Relaxed structures: R-3 CaSnF6(01-12) on R-3m B6As(01-12)

1 cell of CaSnF6(01-12) on 1 of B6As(01-12), with [2-1-10] along [01-1-1]; the film is strained by +4.1% and +2.6% in the plane and −0.1% along its normal. The learned potential PET-MAD placed the film on the substrate, for up to three pairs of terminations. DFT then relaxed up to 6 Å on each side of the interface, with the rest of the substrate held and the rest of the film rigid, and the same atoms of each slab alone.

The interface (10 As, 60 B, 5 Ca, 30 F and 5 Sn atoms), relaxed in r2SCAN+rVV10:
110
Lattice="5.3108 0 0 0 6.13 0 0 0 51.2" pbc="T T F"
B 3.676 3.069 6.58
B 5.069 2.263 6.685
B 5.069 3.874 6.688
As 2.545 6.129 6.745
B 3.617 1.594 7.438
B 3.618 4.538 7.441
B 0.916 3.068 7.761
B 2.628 3.066 7.944
B 5.209 1.631 8.254
B 5.207 4.504 8.257
As 0.968 0.002 8.594
B 3.733 2.108 9.164
B 3.731 4.021 9.167
B 5.227 3.066 9.252
B 1.864 0 10.371
B 3.347 0.954 10.439
B 3.347 5.176 10.439
As 0.895 3.064 10.993
B 1.884 1.383 11.404
B 1.884 4.747 11.404
B 4.444 0 11.657
B 0.883 0 11.899
B 3.443 1.383 12.152
B 3.443 4.747 12.152
As 4.429 3.065 12.573
B 1.979 0.949 13.125
B 1.979 5.18 13.125
B 3.48 0 13.19
B 0.074 3.065 14.324
B 1.575 2.115 14.388
B 1.575 4.014 14.388
As 4.436 0 14.94
B 0.111 1.682 15.362
B 0.111 4.448 15.362
B 2.671 3.065 15.615
B 4.42 3.065 15.857
B 1.67 1.682 16.11
B 1.67 4.448 16.11
As 2.656 0 16.532
B 0.206 2.115 17.083
B 1.707 3.065 17.148
B 0.206 4.014 17.083
B 3.612 0 18.282
B 5.113 0.949 18.347
B 5.113 5.18 18.347
As 2.663 3.065 18.898
B 3.649 1.383 19.32
B 3.649 4.747 19.32
B 0.898 0 19.573
B 2.647 0 19.815
B 5.208 1.383 20.068
B 5.208 4.747 20.068
As 0.883 3.066 20.478
B 3.742 0.951 21.033
B 3.742 5.182 21.036
B 5.236 0 21.115
B 1.844 3.07 22.218
B 3.341 2.105 22.296
B 3.342 4.032 22.303
As 0.829 0.001 22.91
B 1.877 1.661 23.239
B 1.88 4.474 23.252
B 4.433 3.065 23.508
B 0.877 3.066 23.715
B 3.448 1.641 24.001
B 3.454 4.485 24.022
As 4.449 0.004 24.664
B 1.985 2.197 24.882
B 1.988 3.929 24.897
B 3.529 3.051 25.022
F 1.593 1.587 26.077
F 1.581 4.533 26.108
F 4.127 2.996 26.285
Sn 5.021 0.254 27.713
Ca 2.317 3.206 28.105
F 3.934 4.702 28.224
F 3.322 1.283 28.335
F 0.606 2.267 29.173
F 1.518 5.086 29.349
F 3.179 3.372 30.543
F 3.919 0.025 30.704
Ca 4.974 2.028 31.145
Sn 2.319 5.091 31.145
F 1.408 0.634 31.698
F 0.758 3.988 31.693
F 3.099 4.813 32.942
F 4.196 1.603 33.205
F 0.578 5.788 34.448
F 1.218 2.441 34.453
Sn 4.975 1.329 35.004
Ca 2.319 4.396 35.004
F 3.413 0.226 35.552
F 4.063 3.002 35.557
F 0.444 1.052 36.801
F 1.54 3.972 37.064
F 3.233 2.026 38.307
F 3.873 4.809 38.312
Ca 4.974 0.635 38.863
Sn 2.319 3.698 38.863
F 0.783 2.57 39.402
F 1.385 5.36 39.404
F 3.081 3.482 40.67
F 4.24 0.352 40.985
F 1.048 1.444 42.279
F 0.588 4.666 42.267
Ca 2.268 3.268 42.699
Sn 4.915 0.18 42.846
F 3.832 1.793 43.319
F 3.386 5.111 43.279
F 0.408 0.035 44.578

The strained slab of R-3 CaSnF6(01-12) alone (5 Ca, 30 F and 5 Sn atoms), relaxed in r2SCAN+rVV10:
40
Lattice="5.3108 0 0 0 6.13 0 0 0 33.6" pbc="T T F"
F 4.306 2.679 7.221
F 0.835 0.912 8.499
F 1.289 3.722 8.551
Sn 5.069 2.527 8.964
Ca 2.405 5.573 9.095
F 3.616 1.273 9.512
F 4.081 4.167 9.535
F 0.419 2.351 10.825
F 1.592 5.356 11.129
F 3.877 0.135 12.41
F 3.271 3.478 12.404
Ca 4.995 2.076 12.938
Sn 2.34 5.14 12.938
F 1.429 0.683 13.491
F 0.779 4.037 13.486
F 3.12 4.862 14.735
F 4.216 1.652 14.998
F 1.239 2.49 16.246
F 0.599 5.836 16.241
Sn 4.996 1.378 16.797
Ca 2.34 4.445 16.797
F 3.434 0.275 17.345
F 4.084 3.051 17.35
F 0.465 1.1 18.594
F 1.561 4.02 18.857
F 3.255 2.075 20.1
F 3.894 4.858 20.105
Ca 4.995 0.683 20.656
Sn 2.34 3.746 20.656
F 0.804 2.618 21.195
F 1.406 5.409 21.197
F 3.102 3.531 22.463
F 4.261 0.401 22.778
F 1.069 1.492 24.072
F 0.609 4.715 24.06
Ca 2.289 3.317 24.492
Sn 4.936 0.229 24.639
F 3.853 1.842 25.112
F 3.407 5.159 25.072
F 0.429 0.083 26.371
